Relaxed structures from a DFT study of La2O3 (P-3m1); A-type structure, in shear on (11-20) along [0001]

They can include metastable forms, forms that only their symmetry keeps from distorting, and reference structures, such as a clean host or a free molecule. Many lattices were held, and may come from another functional.

The crystal (La2O3), relaxed in r2SCAN with its shear strain held at 1.4% and its other strains free:
{"group": "P-1", "cell": {"a": 3.916, "b": 3.934, "c": 6.126, "alpha": 89.2, "beta": 89.6, "gamma": 60.44}, "sites": [["La", "2i", 0.3333, 0.3287, 0.7536], ["O", "1a", 0, 0, 0], ["O", "2i", 0.3333, 0.3328, 0.3539]]}

The crystal (La2O3), relaxed in r2SCAN with its shear strain held at 3.5% and its other strains free:
{"group": "P-1", "cell": {"a": 3.891, "b": 3.94, "c": 6.132, "alpha": 88.0, "beta": 89.0, "gamma": 61.06}, "sites": [["La", "2i", 0.3334, 0.3217, 0.7533], ["O", "1a", 0, 0, 0], ["O", "2i", 0.3332, 0.3321, 0.354]]}

The crystal (La2O3), relaxed in r2SCAN with its shear strain held at 7% and its other strains free:
{"group": "P-1", "cell": {"a": 3.853, "b": 3.961, "c": 6.158, "alpha": 86.01, "beta": 88.04, "gamma": 61.94}, "sites": [["La", "2i", 0.3344, 0.31, 0.7521], ["O", "1a", 0, 0, 0], ["O", "2i", 0.3328, 0.3315, 0.3542]]}

The crystal (La2O3), relaxed in r2SCAN with its shear strain held at 10.5% and its other strains free:
{"group": "P-1", "cell": {"a": 3.815, "b": 3.999, "c": 6.199, "alpha": 84.07, "beta": 87.23, "gamma": 62.58}, "sites": [["La", "2i", 0.3378, 0.2975, 0.7501], ["O", "1a", 0, 0, 0], ["O", "2i", 0.3324, 0.3317, 0.3546]]}

The crystal (La2O3), relaxed in r2SCAN with its shear strain held at 14% and its other strains free:
{"group": "P-1", "cell": {"a": 3.777, "b": 4.049, "c": 6.257, "alpha": 82.18, "beta": 86.52, "gamma": 63.06}, "sites": [["La", "2i", 0.3423, 0.2841, 0.7474], ["O", "1a", 0, 0, 0], ["O", "2i", 0.3318, 0.3329, 0.3553]]}

The crystal (La2O3), relaxed in r2SCAN with its shear strain held at 17.5% and its other strains free:
{"group": "P-1", "cell": {"a": 3.738, "b": 4.106, "c": 6.337, "alpha": 80.35, "beta": 85.93, "gamma": 63.33}, "sites": [["La", "2i", 0.3488, 0.2697, 0.7443], ["O", "1a", 0, 0, 0], ["O", "2i", 0.3314, 0.3357, 0.3563]]}

The crystal (La2O3), relaxed in r2SCAN with its shear strain held at 21% and its other strains free:
{"group": "P-1", "cell": {"a": 3.698, "b": 4.153, "c": 6.434, "alpha": 97.35, "beta": 94.57, "gamma": 116.22}, "sites": [["La", "2i", 0.389, 0.7455, 0.7409], ["O", "1a", 0, 0, 0], ["O", "2i", 0.3288, 0.6605, 0.3574]]}

The crystal (La2O3), relaxed in r2SCAN with its shear strain held at 24.5% and its other strains free:
{"group": "P-1", "cell": {"a": 3.662, "b": 4.167, "c": 6.535, "alpha": 98.83, "beta": 95.08, "gamma": 115.05}, "sites": [["La", "2i", 0.3957, 0.7604, 0.7378], ["O", "1a", 0, 0, 0], ["O", "2i", 0.3233, 0.6557, 0.3587]]}

The crystal (La2O3), relaxed in r2SCAN with its shear strain held at 28% and its other strains free:
{"group": "P-1", "cell": {"a": 3.63, "b": 4.171, "c": 6.635, "alpha": 100.25, "beta": 95.67, "gamma": 113.81}, "sites": [["La", "2i", 0.4019, 0.7744, 0.7352], ["O", "1a", 0, 0, 0], ["O", "2i", 0.3169, 0.6511, 0.3599]]}

The crystal (La2O3), relaxed in r2SCAN with its shear strain held at 31.5% and its other strains free:
{"group": "P-1", "cell": {"a": 3.602, "b": 4.164, "c": 6.733, "alpha": 101.62, "beta": 96.38, "gamma": 112.39}, "sites": [["La", "2i", 0.4073, 0.7881, 0.733], ["O", "1a", 0, 0, 0], ["O", "2i", 0.3087, 0.6463, 0.361]]}

The crystal (La2O3), relaxed in r2SCAN with its shear strain held at 38.5% and its other strains free:
{"group": "P-1", "cell": {"a": 3.524, "b": 4.058, "c": 6.892, "alpha": 101.05, "beta": 100.97, "gamma": 107.1}, "sites": [["La", "2i", 0.3178, 0.9137, 0.7298], ["O", "1a", 0, 0, 0], ["O", "2i", 0.086, 0.7229, 0.3634]]}

The crystal (La2O3), relaxed in r2SCAN with its shear strain held at 36.75% and its other strains free:
{"group": "P-1", "cell": {"a": 3.554, "b": 4.108, "c": 6.877, "alpha": 103.54, "beta": 97.82, "gamma": 109.16}, "sites": [["La", "2i", 0.4126, 0.808, 0.7304], ["O", "1a", 0, 0, 0], ["O", "2i", 0.2889, 0.6405, 0.3628]]}

The crystal (La2O3), relaxed in r2SCAN with its shear strain held at 35% and its other strains free:
{"group": "P-1", "cell": {"a": 3.572, "b": 4.133, "c": 6.828, "alpha": 102.91, "beta": 97.29, "gamma": 110.41}, "sites": [["La", "2i", 0.4114, 0.8012, 0.7312], ["O", "1a", 0, 0, 0], ["O", "2i", 0.2962, 0.6422, 0.3623]]}

The crystal (La2O3), relaxed in PBEsol with its shear strain held at 1.4% and its other strains free:
{"group": "P-1", "cell": {"a": 3.888, "b": 3.905, "c": 6.04, "alpha": 89.2, "beta": 89.6, "gamma": 60.41}, "sites": [["La", "2i", 0.3334, 0.329, 0.7546], ["O", "1a", 0, 0, 0], ["O", "2i", 0.3333, 0.3328, 0.354]]}

The crystal (La2O3), relaxed in PBEsol with its shear strain held at 3.5% and its other strains free:
{"group": "P-1", "cell": {"a": 3.865, "b": 3.911, "c": 6.047, "alpha": 88.0, "beta": 89.0, "gamma": 60.99}, "sites": [["La", "2i", 0.3336, 0.3222, 0.7541], ["O", "1a", 0, 0, 0], ["O", "2i", 0.3332, 0.3321, 0.3541]]}

The crystal (La2O3), relaxed in PBEsol with its shear strain held at 7% and its other strains free:
{"group": "P-1", "cell": {"a": 3.828, "b": 3.934, "c": 6.072, "alpha": 86.02, "beta": 88.07, "gamma": 61.81}, "sites": [["La", "2i", 0.335, 0.3107, 0.7529], ["O", "1a", 0, 0, 0], ["O", "2i", 0.3329, 0.3314, 0.3543]]}

The crystal (La2O3), relaxed in PBEsol with its shear strain held at 10.5% and its other strains free:
{"group": "P-1", "cell": {"a": 3.791, "b": 3.972, "c": 6.114, "alpha": 84.08, "beta": 87.25, "gamma": 62.42}, "sites": [["La", "2i", 0.3383, 0.2982, 0.7508], ["O", "1a", 0, 0, 0], ["O", "2i", 0.3323, 0.3317, 0.3547]]}

The crystal (La2O3), relaxed in PBEsol with its shear strain held at 14% and its other strains free:
{"group": "P-1", "cell": {"a": 3.752, "b": 4.023, "c": 6.177, "alpha": 82.19, "beta": 86.58, "gamma": 62.84}, "sites": [["La", "2i", 0.3436, 0.2847, 0.748], ["O", "1a", 0, 0, 0], ["O", "2i", 0.332, 0.333, 0.3555]]}

The crystal (La2O3), relaxed in PBEsol with its shear strain held at 17.5% and its other strains free:
{"group": "P-1", "cell": {"a": 3.709, "b": 4.081, "c": 6.265, "alpha": 80.36, "beta": 86.06, "gamma": 63.12}, "sites": [["La", "2i", 0.3508, 0.2694, 0.7446], ["O", "1a", 0, 0, 0], ["O", "2i", 0.3319, 0.3358, 0.3566]]}

The crystal (La2O3), relaxed in PBEsol with its shear strain held at 21% and its other strains free:
{"group": "P-1", "cell": {"a": 3.667, "b": 4.112, "c": 6.371, "alpha": 97.55, "beta": 94.38, "gamma": 115.97}, "sites": [["La", "2i", 0.3874, 0.7467, 0.7411], ["O", "1a", 0, 0, 0], ["O", "2i", 0.3277, 0.66, 0.3579]]}

The crystal (La2O3), relaxed in PBEsol with its shear strain held at 24.5% and its other strains free:
{"group": "P-1", "cell": {"a": 3.628, "b": 4.125, "c": 6.479, "alpha": 99.08, "beta": 94.83, "gamma": 114.78}, "sites": [["La", "2i", 0.3943, 0.7622, 0.7379], ["O", "1a", 0, 0, 0], ["O", "2i", 0.3223, 0.6553, 0.3592]]}

The crystal (La2O3), relaxed in PBEsol with its shear strain held at 28% and its other strains free:
{"group": "P-1", "cell": {"a": 3.596, "b": 4.129, "c": 6.583, "alpha": 100.56, "beta": 95.37, "gamma": 113.56}, "sites": [["La", "2i", 0.4004, 0.7769, 0.7352], ["O", "1a", 0, 0, 0], ["O", "2i", 0.3158, 0.6502, 0.3604]]}

The crystal (La2O3), relaxed in PBEsol with its shear strain held at 31.5% and its other strains free:
{"group": "P-1", "cell": {"a": 3.565, "b": 4.119, "c": 6.682, "alpha": 101.95, "beta": 96.07, "gamma": 112.08}, "sites": [["La", "2i", 0.4056, 0.7906, 0.733], ["O", "1a", 0, 0, 0], ["O", "2i", 0.3074, 0.6455, 0.3616]]}

The crystal (La2O3), relaxed in PBEsol with its shear strain held at 38.5% and its other strains free:
{"group": "P-1", "cell": {"a": 3.489, "b": 4.018, "c": 6.836, "alpha": 100.84, "beta": 101.28, "gamma": 106.92}, "sites": [["La", "2i", 0.3196, 0.9115, 0.7298], ["O", "1a", 0, 0, 0], ["O", "2i", 0.0859, 0.7238, 0.3636]]}

The crystal (La2O3), relaxed in PBEsol with its shear strain held at 36.75% and its other strains free:
{"group": "P-1", "cell": {"a": 3.518, "b": 4.066, "c": 6.823, "alpha": 103.83, "beta": 97.55, "gamma": 108.92}, "sites": [["La", "2i", 0.411, 0.8104, 0.7305], ["O", "1a", 0, 0, 0], ["O", "2i", 0.2885, 0.64, 0.3631]]}

The crystal (La2O3), relaxed in PBEsol with its shear strain held at 35% and its other strains free:
{"group": "P-1", "cell": {"a": 3.536, "b": 4.089, "c": 6.778, "alpha": 103.25, "beta": 96.98, "gamma": 110.17}, "sites": [["La", "2i", 0.4098, 0.8041, 0.7313], ["O", "1a", 0, 0, 0], ["O", "2i", 0.2955, 0.6413, 0.3627]]}

The crystal (La2O3), relaxed in RPBE with its shear strain held at 1.4% and its other strains free:
{"group": "P-1", "cell": {"a": 3.939, "b": 3.963, "c": 6.288, "alpha": 89.2, "beta": 89.6, "gamma": 60.56}, "sites": [["La", "2i", 0.3333, 0.3272, 0.7511], ["O", "1a", 0, 0, 0], ["O", "2i", 0.3333, 0.3332, 0.355]]}

The crystal (La2O3), relaxed in RPBE with its shear strain held at 3.5% and its other strains free:
{"group": "P-1", "cell": {"a": 3.909, "b": 3.969, "c": 6.297, "alpha": 88.0, "beta": 88.99, "gamma": 61.34}, "sites": [["La", "2i", 0.3332, 0.3183, 0.7506], ["O", "1a", 0, 0, 0], ["O", "2i", 0.3332, 0.333, 0.3551]]}

The crystal (La2O3), relaxed in RPBE with its shear strain held at 7% and its other strains free:
{"group": "P-1", "cell": {"a": 3.868, "b": 3.987, "c": 6.327, "alpha": 86.01, "beta": 87.97, "gamma": 62.48}, "sites": [["La", "2i", 0.3325, 0.3045, 0.7491], ["O", "1a", 0, 0, 0], ["O", "2i", 0.3327, 0.3332, 0.3554]]}

The crystal (La2O3), relaxed in RPBE with its shear strain held at 10.5% and its other strains free:
{"group": "P-1", "cell": {"a": 3.83, "b": 4.022, "c": 6.377, "alpha": 84.06, "beta": 87.13, "gamma": 63.3}, "sites": [["La", "2i", 0.3342, 0.2907, 0.7468], ["O", "1a", 0, 0, 0], ["O", "2i", 0.3322, 0.3343, 0.3559]]}

The crystal (La2O3), relaxed in RPBE with its shear strain held at 14% and its other strains free:
{"group": "P-1", "cell": {"a": 3.796, "b": 4.067, "c": 6.44, "alpha": 82.16, "beta": 86.41, "gamma": 63.85}, "sites": [["La", "2i", 0.3373, 0.2773, 0.7441], ["O", "1a", 0, 0, 0], ["O", "2i", 0.3318, 0.3364, 0.3565]]}

The crystal (La2O3), relaxed in RPBE with its shear strain held at 17.5% and its other strains free:
{"group": "P-1", "cell": {"a": 3.763, "b": 4.12, "c": 6.514, "alpha": 80.31, "beta": 85.82, "gamma": 64.16}, "sites": [["La", "2i", 0.3421, 0.2637, 0.7412], ["O", "1a", 0, 0, 0], ["O", "2i", 0.3314, 0.3395, 0.3574]]}

The crystal (La2O3), relaxed in RPBE with its shear strain held at 21% and its other strains free:
{"group": "P-1", "cell": {"a": 3.734, "b": 4.173, "c": 6.596, "alpha": 78.5, "beta": 85.19, "gamma": 64.28}, "sites": [["La", "2i", 0.3473, 0.2508, 0.7384], ["O", "1a", 0, 0, 0], ["O", "2i", 0.3316, 0.3432, 0.3584]]}

The crystal (La2O3), relaxed in RPBE with its shear strain held at 24.5% and its other strains free:
{"group": "P-1", "cell": {"a": 3.71, "b": 4.227, "c": 6.682, "alpha": 76.73, "beta": 84.52, "gamma": 64.2}, "sites": [["La", "2i", 0.3524, 0.2384, 0.7358], ["O", "1a", 0, 0, 0], ["O", "2i", 0.3322, 0.3474, 0.3594]]}

The crystal (La2O3), relaxed in RPBE with its shear strain held at 28% and its other strains free:
{"group": "P-1", "cell": {"a": 3.692, "b": 4.251, "c": 6.768, "alpha": 99.57, "beta": 96.26, "gamma": 115.2}, "sites": [["La", "2i", 0.4162, 0.7732, 0.7334], ["O", "1a", 0, 0, 0], ["O", "2i", 0.3145, 0.6482, 0.3603]]}

The crystal (La2O3), relaxed in RPBE with its shear strain held at 31.5% and its other strains free:
{"group": "P-1", "cell": {"a": 3.678, "b": 4.253, "c": 6.854, "alpha": 100.7, "beta": 97.16, "gamma": 114.13}, "sites": [["La", "2i", 0.4225, 0.7838, 0.7313], ["O", "1a", 0, 0, 0], ["O", "2i", 0.3076, 0.6437, 0.3613]]}

The crystal (La2O3), relaxed in RPBE with its shear strain held at 35% and its other strains free:
{"group": "P-1", "cell": {"a": 3.669, "b": 4.247, "c": 6.937, "alpha": 101.74, "beta": 98.19, "gamma": 112.92}, "sites": [["La", "2i", 0.4283, 0.7936, 0.7295], ["O", "1a", 0, 0, 0], ["O", "2i", 0.2994, 0.6394, 0.3622]]}

The crystal (La2O3), relaxed in RPBE with its shear strain held at 38.5% and its other strains free:
{"group": "P-1", "cell": {"a": 3.662, "b": 4.231, "c": 6.915, "alpha": 101.2, "beta": 98.06, "gamma": 111.52}, "sites": [["La", "2i", 0.2943, 0.925, 0.7279], ["O", "1a", 0, 0, 0], ["O", "2i", 0.0733, 0.7278, 0.363]]}

The crystal (La2O3), relaxed in RPBE with its shear strain held at 42% and its other strains free:
{"group": "P-1", "cell": {"a": 3.648, "b": 4.202, "c": 6.889, "alpha": 100.79, "beta": 97.74, "gamma": 109.71}, "sites": [["La", "2i", 0.2891, 0.914, 0.7266], ["O", "1a", 0, 0, 0], ["O", "2i", 0.0855, 0.7317, 0.3638]]}

The crystal (La2O3), relaxed in RPBE with its shear strain held at 46.37% and its other strains free:
{"group": "P-1", "cell": {"a": 3.61, "b": 4.128, "c": 6.866, "alpha": 100.51, "beta": 97.86, "gamma": 106.16}, "sites": [["La", "2i", 0.2879, 0.8993, 0.7255], ["O", "1a", 0, 0, 0], ["O", "2i", 0.1048, 0.7335, 0.3648]]}

The crystal (La2O3), relaxed in RPBE with its shear strain held at 45.5% and its other strains free:
{"group": "P-1", "cell": {"a": 3.622, "b": 4.147, "c": 6.869, "alpha": 100.48, "beta": 97.77, "gamma": 107.08}, "sites": [["La", "2i", 0.2872, 0.9023, 0.7257], ["O", "1a", 0, 0, 0], ["O", "2i", 0.1004, 0.7338, 0.3646]]}
